Relaxed structures from a DFT study of N on O's site in amorphous InGaZnO4

They can include metastable forms and reference structures, such as a clean host or a free molecule. Learned potentials proposed many of the starting structures, and made any amorphous part.

A periodic cell (Ga24In24NO95Zn24, charge +1), relaxed in r2SCAN:
168
Lattice="12.9318 0 0 0 12.9318 0 0 0 12.9318" pbc="T T T"
Ga 4.39 2.573 0.009
O 11.149 1.628 0.115
In 7.791 3.594 0.102
Zn 2.643 9.783 0.151
O 3.12 3.969 0.287
O 0.223 6.233 0.3
O 4.357 8.809 0.25
O 7.976 1.471 0.407
Zn 11.212 6.11 0.353
In 6.492 7.247 0.35
O 1.752 11.635 0.48
O 7.901 5.675 0.636
O 2.232 1.359 0.839
Ga 3.345 5.791 0.83
O 0.948 9.12 0.796
O 5.047 1.162 0.932
Ga 0.118 10.796 0.951
Ga 1.547 3.036 1.052
In 5.499 10.291 1.149
O 5.074 5.922 1.316
In 10.944 3.316 1.382
Ga 0.712 7.491 1.556
Ga 8.601 11.544 1.559
Zn 10.467 8.558 1.75
O 6.794 8.748 1.862
O 6.775 11.873 1.868
O 8.905 3.41 1.96
Zn 2.375 12.751 2.038
O 2.273 6.665 2.121
O 12.822 2.729 2.154
O 10.925 5.319 2.201
O 9.534 10.14 2.356
O 3.984 11.373 2.35
In 8.78 5.498 2.513
O 9.603 12.819 2.456
O 2.118 3.783 2.728
N 12.547 11.221 2.749
O 12.351 8.014 2.82
In 8.513 1.551 2.873
In 5.241 0.194 2.963
O 0.257 12.567 3.013
Zn 5.396 5.476 3.112
O 9.461 7.448 3.105
Ga 12.298 1.237 3.323
O 6.512 1.821 3.285
O 3.167 0.889 3.487
In 8.019 8.955 3.533
Zn 10.677 11.448 3.484
Zn 3.471 2.744 3.649
O 10.769 2.221 3.66
O 2.336 9.026 3.735
Ga 0.634 3.583 3.759
O 7.193 5.105 3.816
Ga 2.849 7.252 3.785
Zn 0.433 9.701 3.81
In 11.301 6.481 3.924
Ga 3.538 10.464 3.931
O 4.65 6.998 4.079
O 4.628 4.035 4.291
O 5.167 9.779 4.39
O 0.64 1.818 4.566
O 12.691 4.936 4.59
In 6.493 3.203 4.85
O 9.605 5.098 4.889
O 8.181 10.466 4.902
O 2.414 11.577 4.893
O 2.325 5.96 4.985
O 5.382 12.554 5.019
Ga 1.975 0.468 5.066
O 8.518 2.289 5.085
Ga 10.109 3.245 5.1
O 7.263 7.657 5.209
Ga 5.413 8.227 5.348
O 10.658 12.023 5.309
Ga 7.727 5.827 5.535
Zn 6.426 11.043 5.568
O 0.187 9.676 5.708
Zn 4.177 5.619 5.756
O 11.385 7.146 5.884
O 3.103 1.572 6.046
Ga 0.917 5.49 6.033
O 6.311 4.868 6.297
Ga 9.327 11.158 6.324
Zn 1.588 10.796 6.498
In 4.845 0.628 6.724
Zn 8.099 1.244 6.683
O 6.306 2.157 6.736
O 4.502 7.383 6.695
Ga 12.649 8.246 6.688
Zn 11.907 12.512 6.689
O 10.697 3.477 6.795
O 0.922 12.713 6.789
O 0.788 3.873 6.899
O 6.055 9.568 6.922
O 7.812 12.238 6.857
In 10.477 5.604 6.996
O 9.584 9.482 7.13
O 8.529 6.272 7.233
In 7.852 8.454 7.208
O 0.812 6.813 7.279
O 3.596 4.68 7.406
In 2.489 2.891 7.502
In 5.479 3.815 7.941
O 2.566 10.082 7.944
O 10.462 11.76 7.969
In 4.3 8.93 8.06
O 11.852 1.08 8.238
In 12.227 3.233 8.311
O 12.361 8.748 8.426
O 4.253 2.128 8.497
O 5.136 12.508 8.491
O 8.575 1.178 8.694
O 11.532 5.268 8.719
Zn 10.739 9.859 8.69
Zn 2.907 5.869 8.866
In 7.157 12.357 8.897
In 0.884 0.214 8.971
Ga 10.283 0.39 8.983
Zn 12.764 6.69 9.084
O 7.318 7.824 9.098
O 1.327 2.346 9.167
Zn 7.897 5.982 9.207
O 3.036 7.685 9.329
O 6.713 4.349 9.533
In 1.294 9.436 9.509
O 0.201 11.277 9.591
Ga 4.48 0.897 9.869
O 7.796 10.744 9.916
Zn 7.57 2.369 10.019
O 5.148 9.465 9.992
O 3.905 4.571 10.076
O 1.223 5.351 10.118
O 11.361 3.001 10.246
O 3.014 12.614 10.186
Ga 6.948 9.146 10.32
O 6.315 0.896 10.536
O 9.371 5.974 10.457
O 10.248 9.346 10.523
Zn 4.122 11.017 10.735
O 10.273 12.742 10.737
In 2.215 3.557 10.811
Ga 10.163 4.348 10.836
O 0.233 7.878 10.76
Ga 5.473 4.854 10.952
O 0.253 0.65 11.132
O 2.634 9.771 11.132
Zn 12.065 11.918 11.086
O 8.733 3.205 11.214
In 4.003 8.001 11.188
Zn 9.291 10.879 11.197
O 3.585 1.921 11.355
O 5.624 6.604 11.416
Zn 9.288 7.694 11.38
Ga 1.07 6.462 11.61
Ga 12.231 2.196 11.667
Zn 11.802 8.937 11.695
O 7.609 8.556 11.932
In 2.144 0.293 12.012
O 2.772 6.644 12.241
O 0.718 3.234 12.287
O 5.824 3.591 12.264
O 5.24 11.477 12.282
Zn 9.57 0.72 12.429
O 10.82 4.442 12.544
O 11.837 10.715 12.541
In 6.514 0.123 12.674
O 8.563 11.849 12.685
O 10.621 7.874 12.92

A periodic cell (Ga24In24NO95Zn24, charge +1), relaxed in HSE06:
168
Lattice="12.9318 0 0 0 12.9318 0 0 0 12.9318" pbc="T T T"
Ga 4.383 2.578 0
O 11.144 1.648 0.097
In 7.776 3.577 0.111
Zn 2.642 9.78 0.138
O 4.365 8.824 0.238
O 3.127 3.975 0.314
O 0.231 6.271 0.285
In 6.497 7.233 0.348
O 7.961 1.469 0.382
Zn 11.234 6.109 0.369
O 1.765 11.651 0.466
O 7.881 5.647 0.655
O 2.219 1.363 0.825
Ga 3.347 5.8 0.83
O 0.969 9.141 0.843
O 5.039 1.174 0.937
Ga 1.547 3.04 1.047
Ga 0.139 10.815 0.952
In 5.506 10.283 1.155
O 5.069 5.945 1.326
In 10.937 3.315 1.375
Ga 0.72 7.501 1.562
Ga 8.59 11.55 1.569
Zn 10.45 8.554 1.744
O 6.791 8.738 1.862
O 6.769 11.865 1.88
O 8.912 3.388 1.958
Zn 2.428 12.762 2.014
O 2.273 6.666 2.126
O 12.803 2.733 2.153
O 10.917 5.31 2.211
O 9.517 10.137 2.354
O 3.999 11.369 2.363
In 8.782 5.483 2.509
O 9.587 12.825 2.463
O 2.091 3.782 2.723
N 12.55 11.247 2.742
O 12.343 7.998 2.813
In 8.534 1.556 2.913
In 5.261 0.184 2.977
O 0.233 12.566 3.018
Zn 5.406 5.489 3.118
O 9.45 7.435 3.096
Ga 12.305 1.244 3.323
O 6.536 1.798 3.301
O 3.192 0.897 3.49
In 8.015 8.938 3.527
Zn 10.672 11.438 3.471
Zn 3.47 2.761 3.603
O 10.777 2.213 3.687
O 2.333 9.023 3.743
Ga 0.616 3.586 3.754
O 7.206 5.098 3.811
Ga 2.846 7.251 3.79
Zn 0.426 9.706 3.803
In 11.296 6.482 3.92
Ga 3.528 10.462 3.935
O 4.642 6.994 4.095
O 4.642 4.024 4.274
O 5.141 9.767 4.415
O 0.654 1.822 4.55
O 12.691 4.942 4.59
In 6.495 3.201 4.837
O 9.606 5.099 4.887
O 8.163 10.435 4.897
O 2.414 11.586 4.895
O 2.324 5.955 4.984
O 5.387 12.549 5.022
Ga 1.983 0.471 5.053
O 8.523 2.295 5.092
Ga 10.109 3.253 5.108
O 7.257 7.646 5.209
O 10.633 11.994 5.302
Ga 5.41 8.218 5.36
Ga 7.732 5.82 5.529
Zn 6.412 11.02 5.567
O 0.179 9.684 5.699
Zn 4.166 5.619 5.761
O 11.376 7.158 5.867
Ga 0.918 5.487 6.033
O 3.084 1.532 6.09
O 6.333 4.843 6.287
Ga 9.307 11.138 6.312
Zn 1.582 10.802 6.5
In 4.843 0.623 6.713
Zn 8.079 1.229 6.677
O 6.293 2.148 6.709
O 4.512 7.374 6.708
Ga 12.644 8.256 6.675
Zn 11.886 12.48 6.676
O 10.702 3.503 6.791
O 0.889 12.705 6.794
O 0.806 3.878 6.911
O 6.049 9.545 6.932
O 7.814 12.223 6.86
In 10.478 5.624 6.982
O 9.552 9.48 7.139
O 8.533 6.268 7.223
O 0.806 6.83 7.247
In 7.838 8.438 7.205
O 3.619 4.662 7.413
In 2.5 2.89 7.509
In 5.497 3.797 7.92
O 2.561 10.049 7.932
O 10.466 11.755 7.966
In 4.294 8.914 8.067
O 11.82 1.11 8.243
In 12.216 3.263 8.302
O 12.374 8.771 8.411
O 4.265 2.14 8.505
O 5.151 12.53 8.471
O 8.557 1.155 8.699
O 11.56 5.297 8.67
Zn 10.726 9.841 8.683
In 0.815 0.25 8.945
Zn 2.938 5.857 8.884
In 7.148 12.344 8.889
Ga 10.268 0.377 8.976
Zn 12.793 6.706 9.065
O 7.343 7.825 9.099
O 1.327 2.345 9.156
Zn 7.901 5.974 9.203
O 3.067 7.671 9.336
O 6.694 4.347 9.521
In 1.3 9.466 9.509
O 0.232 11.31 9.6
Ga 4.486 0.902 9.869
O 7.776 10.75 9.927
Zn 7.565 2.349 10.036
O 5.155 9.451 9.99
O 3.888 4.568 10.105
O 1.229 5.362 10.127
O 11.377 3.05 10.25
O 3.078 12.604 10.239
Ga 6.95 9.138 10.319
O 9.381 5.965 10.446
O 6.303 0.888 10.547
O 10.243 9.354 10.525
O 0.248 7.903 10.745
O 10.276 12.74 10.731
In 2.2 3.559 10.805
Zn 4.149 11.001 10.771
Ga 10.145 4.345 10.864
Ga 5.467 4.847 10.949
O 0.257 0.675 11.124
O 2.644 9.756 11.123
Zn 12.073 11.935 11.089
O 8.715 3.213 11.223
In 4.015 7.996 11.19
Zn 9.278 10.891 11.192
O 3.565 1.943 11.354
O 5.618 6.591 11.426
Zn 9.293 7.692 11.372
Ga 1.084 6.49 11.599
Ga 12.233 2.217 11.66
Zn 11.796 8.94 11.693
O 7.603 8.53 11.925
In 2.14 0.307 11.997
O 2.775 6.659 12.25
O 0.721 3.247 12.287
O 5.82 3.594 12.267
O 5.283 11.461 12.308
Zn 9.57 0.712 12.44
O 11.876 10.718 12.534
O 10.811 4.447 12.561
In 6.502 0.129 12.687
O 8.575 11.851 12.701
O 10.622 7.867 12.916

A periodic cell (Ga24In24NO95Zn24, net moment 1 μB), relaxed in r2SCAN:
168
Lattice="12.9318 0 0 0 12.9318 0 0 0 12.9318" pbc="T T T"
O 10.565 7.843 0.004
O 11.122 1.631 0.113
In 7.772 3.54 0.135
O 4.451 8.717 0.243
Zn 2.723 9.668 0.201
O 0.146 6.232 0.337
Zn 11.125 6.069 0.387
In 6.377 7.167 0.385
O 1.796 11.662 0.439
O 7.925 1.424 0.478
O 2.423 1.439 0.602
O 7.791 5.595 0.697
O 5.016 0.978 0.847
Ga 1.499 3.017 0.832
Ga 3.265 5.454 0.788
O 1.04 9.131 0.888
Ga 0.188 10.804 0.983
In 5.609 10.222 1.123
O 4.941 5.839 1.33
In 11.038 3.273 1.517
Ga 0.602 7.518 1.574
Ga 8.667 11.575 1.571
Zn 10.435 8.618 1.744
Zn 2.727 12.792 1.744
O 6.796 8.661 1.893
O 6.828 11.834 1.887
O 0.073 2.733 1.977
O 8.948 3.371 1.986
O 2.395 4.213 1.972
O 10.861 5.343 2.23
O 4.069 11.3 2.303
O 1.993 6.632 2.412
O 9.529 10.175 2.382
In 8.742 5.466 2.546
O 9.595 12.881 2.504
In 8.39 1.539 2.791
O 12.221 8.094 2.783
N 12.521 11.038 2.76
In 5.295 0.149 2.928
Zn 5.339 5.391 3.096
O 9.392 7.452 3.089
O 6.419 1.858 3.237
O 3.111 0.784 3.376
Ga 1.484 4.947 3.424
In 8.016 8.984 3.547
Zn 10.857 11.746 3.503
O 2.384 9.091 3.731
Ga -0.001 2.321 3.803
O 11.129 2.705 3.819
O 7.13 5.046 3.837
Ga 2.926 7.379 3.845
Zn 0.407 9.623 3.822
Zn 3.269 2.634 3.926
Ga 3.648 10.459 3.926
In 11.188 6.584 3.957
O 4.691 6.993 4.05
O 1.484 3.278 4.331
O 4.545 3.97 4.262
O 12.852 5.408 4.376
O 5.263 9.741 4.37
O 0.268 0.669 4.546
In 6.434 3.182 4.847
O 9.504 5.175 4.942
O 2.373 5.883 4.908
Ga 2.017 0.246 4.973
O 8.528 2.268 4.996
O 8.203 10.387 5.005
O 2.6 11.452 5.042
O 5.409 12.518 4.967
Ga 10.046 3.344 5.131
O 7.258 7.614 5.246
Ga 5.44 8.207 5.379
O 10.654 12.049 5.383
Ga 7.667 5.792 5.571
Zn 6.463 11.023 5.603
Zn 4.237 5.547 5.74
O 0.266 9.557 5.717
O 3.08 1.502 5.872
Ga 0.867 5.438 6.015
O 11.295 7.16 5.972
Zn 12.13 12.872 6.237
O 6.192 4.856 6.322
Ga 9.385 11.128 6.402
Zn 8.096 1.235 6.631
O 4.366 7.374 6.623
Zn 1.602 10.698 6.569
In 4.83 0.593 6.663
O 6.286 2.14 6.709
Ga 12.635 8.188 6.726
O 7.791 12.225 6.815
O 10.543 3.534 6.873
O 0.6 3.852 6.892
O 6.026 9.487 6.941
O 1.034 12.598 6.912
In 10.399 5.651 7.104
O 9.629 9.39 7.139
In 7.866 8.428 7.235
In 2.328 2.774 7.312
O 3.431 4.575 7.283
O 8.429 6.218 7.3
O 0.845 6.756 7.269
In 5.325 3.753 7.986
O 2.541 9.977 8.032
O 11.798 1.04 8.085
In 4.275 8.844 8.093
O 10.223 11.649 8.117
O 4.134 1.978 8.345
In 12.119 3.221 8.326
O 5.17 12.423 8.392
O 12.369 8.685 8.468
O 8.567 1.187 8.637
Zn 2.843 5.809 8.736
Zn 10.74 9.819 8.728
O 11.506 5.283 8.789
In 0.757 0.129 8.938
Ga 10.261 0.353 8.919
In 7.2 12.325 8.855
O 1.273 2.283 9.074
Zn 12.79 6.654 9.116
O 7.327 7.801 9.137
Zn 7.815 5.925 9.253
O 3.052 7.564 9.352
O 6.714 4.23 9.513
In 1.26 9.402 9.591
Ga 4.464 0.738 9.733
O 0.132 11.205 9.682
O 4.011 4.452 9.829
Zn 7.553 2.348 9.975
O 5.111 9.346 10.021
O 7.718 10.725 9.975
O 1.273 5.339 10.127
O 3.025 12.417 10.117
O 11.267 2.938 10.226
Ga 6.912 9.107 10.362
O 6.325 0.799 10.461
O 9.272 5.89 10.534
O 10.204 9.316 10.565
In 2.272 3.48 10.653
O 10.25 12.78 10.721
O 0.215 7.83 10.815
Zn 4.122 10.892 10.773
Ga 10.103 4.281 10.907
Ga 5.436 4.688 10.96
O 0.195 0.623 11.088
O 3.614 1.753 11.143
Zn 11.985 11.898 11.145
In 3.971 7.849 11.218
O 2.634 9.647 11.197
Zn 9.274 10.905 11.156
O 8.729 3.055 11.274
O 5.561 6.434 11.441
Zn 9.225 7.652 11.42
Ga 12.173 2.18 11.653
Ga 1.044 6.394 11.657
Zn 11.757 8.896 11.722
In 2.111 0.226 11.848
O 7.523 8.467 11.971
O 0.699 3.219 12.1
O 5.848 3.385 12.208
O 5.318 11.352 12.258
Zn 9.532 0.809 12.381
O 2.68 6.652 12.434
In 6.549 0.044 12.594
O 3.234 3.898 12.612
O 10.81 4.373 12.594
O 11.888 10.665 12.588
O 8.591 11.865 12.684
Ga 4.321 2.363 12.799

A periodic cell (Ga24In24NO95Zn24, net moment 1 μB), relaxed in HSE06:
168
Lattice="12.9318 0 0 0 12.9318 0 0 0 12.9318" pbc="T T T"
O 10.563 7.839 -0.001
O 11.106 1.652 0.094
In 7.744 3.525 0.152
O 4.482 8.71 0.228
Zn 2.738 9.633 0.186
O 0.152 6.29 0.319
Zn 11.149 6.072 0.405
In 6.372 7.156 0.384
O 1.823 11.686 0.417
O 7.895 1.418 0.493
O 2.415 1.462 0.566
O 7.765 5.57 0.717
O 4.973 0.949 0.848
Ga 1.472 3.016 0.83
Ga 3.276 5.443 0.757
O 1.08 9.156 0.944
Ga 0.234 10.827 0.98
In 5.617 10.204 1.149
O 4.93 5.848 1.337
In 11.024 3.272 1.515
Ga 0.608 7.539 1.585
Ga 8.655 11.582 1.576
Zn 10.429 8.617 1.741
Zn 2.827 12.82 1.682
O 2.336 4.257 1.926
O 6.798 8.648 1.903
O 6.825 11.824 1.908
O 0.046 2.704 1.959
O 8.944 3.362 1.984
O 10.85 5.338 2.24
O 4.088 11.289 2.325
O 9.515 10.177 2.372
In 8.741 5.461 2.544
O 1.965 6.654 2.455
O 9.579 12.89 2.499
N 12.525 11.049 2.745
In 8.39 1.545 2.799
O 12.208 8.096 2.775
In 5.317 0.125 2.959
Zn 5.34 5.403 3.101
O 9.386 7.444 3.085
O 6.429 1.832 3.255
O 3.138 0.791 3.362
Ga 1.474 4.967 3.419
In 8.024 8.974 3.547
Zn 10.839 11.738 3.484
Ga 12.923 2.316 3.785
O 11.127 2.709 3.82
O 7.136 5.042 3.833
O 2.386 9.091 3.776
Zn 0.408 9.629 3.826
Zn 3.264 2.64 3.943
In 11.188 6.591 3.949
Ga 2.918 7.379 3.874
Ga 3.642 10.46 3.946
O 4.681 6.99 4.064
O 1.473 3.284 4.287
O 4.557 3.964 4.252
O 12.848 5.421 4.384
O 5.247 9.736 4.396
O 0.284 0.674 4.533
In 6.436 3.185 4.837
Ga 2.035 0.257 4.922
O 9.5 5.179 4.934
O 2.373 5.869 4.916
O 8.53 2.274 4.998
O 8.197 10.373 4.995
O 5.408 12.51 4.987
Ga 10.043 3.353 5.125
O 2.601 11.47 5.052
O 7.256 7.606 5.251
Ga 5.441 8.2 5.386
O 10.64 12.035 5.365
Ga 7.669 5.787 5.567
Zn 6.461 11.004 5.615
Zn 4.24 5.543 5.747
O 0.249 9.586 5.719
O 3.06 1.498 5.878
Ga 0.864 5.439 6.016
O 11.28 7.19 5.951
Zn 12.129 12.84 6.198
O 6.206 4.838 6.318
Ga 9.38 11.118 6.395
Zn 8.074 1.222 6.624
O 4.374 7.369 6.627
Zn 1.597 10.717 6.582
In 4.816 0.6 6.658
O 6.272 2.135 6.683
Ga 12.624 8.21 6.715
O 7.801 12.211 6.822
O 10.555 3.566 6.854
O 0.624 3.855 6.899
O 0.99 12.595 6.936
O 6.027 9.465 6.957
In 10.404 5.676 7.077
O 0.829 6.781 7.236
In 7.855 8.409 7.238
O 9.594 9.394 7.151
In 2.336 2.769 7.33
O 3.457 4.55 7.287
O 8.435 6.211 7.292
In 5.336 3.732 7.975
O 2.535 9.94 8.025
O 11.752 1.084 8.1
In 4.271 8.828 8.097
O 10.258 11.65 8.094
O 4.141 1.968 8.34
In 12.104 3.261 8.315
O 5.182 12.441 8.369
O 12.38 8.719 8.455
O 8.542 1.164 8.646
O 11.535 5.321 8.729
Zn 10.722 9.808 8.725
Zn 2.885 5.781 8.759
In 7.185 12.312 8.85
In 0.652 0.181 8.918
Ga 10.236 0.34 8.913
O 1.267 2.288 9.071
Zn 12.82 6.679 9.092
O 7.357 7.791 9.141
Zn 7.824 5.907 9.249
O 3.109 7.533 9.351
O 6.701 4.208 9.508
In 1.262 9.447 9.597
Ga 4.47 0.73 9.737
O 0.175 11.251 9.714
O 4.007 4.421 9.832
Zn 7.541 2.329 9.997
O 5.128 9.323 10.016
O 7.707 10.724 9.969
O 1.288 5.352 10.136
O 11.274 2.993 10.227
O 3.117 12.384 10.187
Ga 6.923 9.094 10.358
O 6.313 0.779 10.479
O 9.28 5.873 10.531
O 10.2 9.328 10.571
In 2.261 3.485 10.661
O 10.247 12.773 10.714
O 0.231 7.859 10.796
Zn 4.167 10.857 10.824
Ga 10.079 4.271 10.947
Ga 5.424 4.658 10.964
O 0.19 0.654 11.087
O 3.59 1.766 11.123
In 3.995 7.83 11.21
O 2.652 9.612 11.188
Zn 9.256 10.918 11.151
Zn 11.987 11.918 11.164
O 8.713 3.046 11.302
Zn 9.229 7.644 11.417
O 5.555 6.398 11.455
Ga 12.165 2.209 11.647
Ga 1.058 6.431 11.645
Zn 11.75 8.902 11.722
In 2.101 0.229 11.817
O 7.518 8.436 11.964
O 0.693 3.24 12.099
O 5.841 3.358 12.211
O 5.372 11.316 12.297
Zn 9.52 0.806 12.395
O 2.686 6.667 12.438
In 6.533 0.039 12.614
O 3.254 3.904 12.594
O 10.81 4.378 12.614
O 11.936 10.666 12.589
O 8.589 11.877 12.694
Ga 4.295 2.343 12.784

A periodic cell (Ga24In24NO95Zn24, charge -1), relaxed in r2SCAN:
168
Lattice="12.9318 0 0 0 12.9318 0 0 0 12.9318" pbc="T T T"
O 11.156 1.634 0.129
In 7.981 3.595 0.069
O 4.435 8.722 0.231
Zn 2.724 9.72 0.216
O 0.112 6.167 0.299
O 7.949 1.458 0.44
Zn 11.096 5.997 0.417
In 6.377 7.174 0.382
O 1.831 11.52 0.389
O 7.786 5.605 0.712
O 5.033 1.068 0.782
O 2.075 1.256 0.825
Ga 3.261 5.424 0.783
O 1.001 9.046 0.775
Ga 1.491 2.971 0.913
Ga 0.169 10.714 0.975
In 5.588 10.237 1.146
O 4.931 5.832 1.318
Ga 0.538 7.492 1.545
In 10.995 3.215 1.602
Ga 8.722 11.565 1.552
Zn 10.396 8.558 1.654
O 6.861 11.902 1.79
O 6.728 8.638 1.896
O 2.374 4.237 1.988
O 0.05 2.823 2.09
O 8.897 3.314 2.063
Zn 1.606 12.784 2.132
O 9.423 10.059 2.234
O 10.838 5.293 2.263
O 4.112 11.252 2.33
O 1.946 6.67 2.43
O 9.658 12.876 2.495
In 8.718 5.429 2.569
O 12.097 8.05 2.633
In 8.262 1.425 2.701
N 0.06 11.534 2.664
In 4.984 0.186 2.787
Zn 5.311 5.374 3.086
O 9.341 7.407 3.074
O 6.328 1.678 3.325
O 2.896 0.76 3.401
Ga 1.473 5.001 3.427
Zn 11.275 12.127 3.448
In 8.007 8.977 3.501
O 7.091 5.013 3.835
Ga 2.92 7.435 3.832
O 2.508 9.17 3.754
Ga 12.909 2.445 3.93
O 11.095 2.7 3.87
In 11.186 6.629 3.912
Zn 0.752 10.183 3.902
Zn 3.215 2.599 3.956
Ga 3.779 10.578 4.026
O 4.672 6.961 4.061
O 4.518 3.931 4.245
O 1.496 3.365 4.404
O 12.827 5.418 4.389
O 5.342 9.689 4.381
O 0.203 0.817 4.742
In 6.408 3.142 4.817
O 2.365 5.934 4.915
O 5.128 12.329 4.926
O 8.473 2.243 4.993
O 9.464 5.15 4.957
O 8.213 10.393 4.952
O 2.408 11.419 4.984
Ga 1.934 0.26 5.098
Ga 9.977 3.317 5.149
O 7.274 7.59 5.243
O 10.732 12.091 5.311
Ga 5.462 8.163 5.38
Ga 7.656 5.765 5.568
Zn 6.469 11.013 5.561
Zn 4.218 5.534 5.727
O 0.268 9.635 5.681
O 3.076 1.505 5.907
O 11.253 7.209 5.929
Ga 0.871 5.449 6.011
O 6.199 4.805 6.312
Ga 9.428 11.142 6.277
Zn 12.084 12.905 6.395
In 4.808 0.524 6.643
Zn 8.084 1.212 6.614
Ga 12.611 8.242 6.65
O 6.246 2.072 6.677
O 4.429 7.33 6.652
Zn 1.586 10.7 6.659
O 7.78 12.204 6.763
O 10.542 3.52 6.877
O 0.623 3.881 6.936
In 10.418 5.651 7.044
O 6.052 9.484 6.96
O 1.066 12.609 6.993
O 9.642 9.434 7.099
O 0.804 6.804 7.218
In 7.897 8.44 7.213
O 3.457 4.563 7.297
O 8.446 6.22 7.281
In 2.337 2.779 7.354
In 5.338 3.705 7.96
O 10.322 11.696 7.992
In 4.315 8.813 8.104
O 2.587 9.966 8.056
O 11.835 1.076 8.155
In 12.133 3.243 8.347
O 4.141 1.955 8.371
O 12.384 8.731 8.409
O 5.159 12.392 8.393
O 8.568 1.139 8.61
O 11.511 5.307 8.745
Zn 10.76 9.863 8.685
Zn 2.89 5.758 8.793
In 7.193 12.29 8.82
Ga 10.282 0.338 8.909
In 0.874 0.128 9.048
O 1.308 2.29 9.121
Zn 12.803 6.677 9.052
O 7.397 7.81 9.133
Zn 7.863 5.919 9.191
O 3.089 7.528 9.346
O 6.745 4.233 9.45
In 1.261 9.392 9.586
O 0.145 11.198 9.685
Ga 4.466 0.72 9.751
Zn 7.52 2.31 9.942
O 4.038 4.41 9.867
O 5.137 9.34 10.022
O 7.754 10.727 9.965
O 1.291 5.292 10.108
O 3.009 12.434 10.141
O 11.411 3.017 10.308
Ga 6.938 9.107 10.356
O 6.318 0.784 10.45
O 9.272 5.834 10.514
O 10.224 9.314 10.511
In 2.289 3.452 10.716
O 10.319 12.771 10.697
O 0.215 7.788 10.762
Zn 4.117 10.874 10.765
Ga 10.119 4.24 10.897
Ga 5.52 4.748 10.893
O 0.302 0.592 11.163
O 3.642 1.726 11.216
O 8.79 2.938 11.169
In 3.955 7.854 11.234
O 2.641 9.617 11.171
Zn 9.318 10.888 11.163
Zn 12.051 11.885 11.188
O 5.584 6.475 11.415
Zn 9.223 7.618 11.373
Ga 1.025 6.352 11.633
Ga 12.27 2.125 11.696
Zn 11.756 8.859 11.693
In 2.253 0.16 12.024
O 7.551 8.465 11.962
O 6.008 3.47 12.132
O 0.711 3.267 12.177
O 5.301 11.366 12.249
Zn 9.569 0.825 12.333
O 2.677 6.572 12.396
In 6.586 0.01 12.621
O 11.834 10.619 12.595
Ga 4.542 2.471 12.707
O 3.276 3.817 12.677
O 10.443 4.337 12.714
O 8.653 11.902 12.652
O 10.559 7.758 12.847
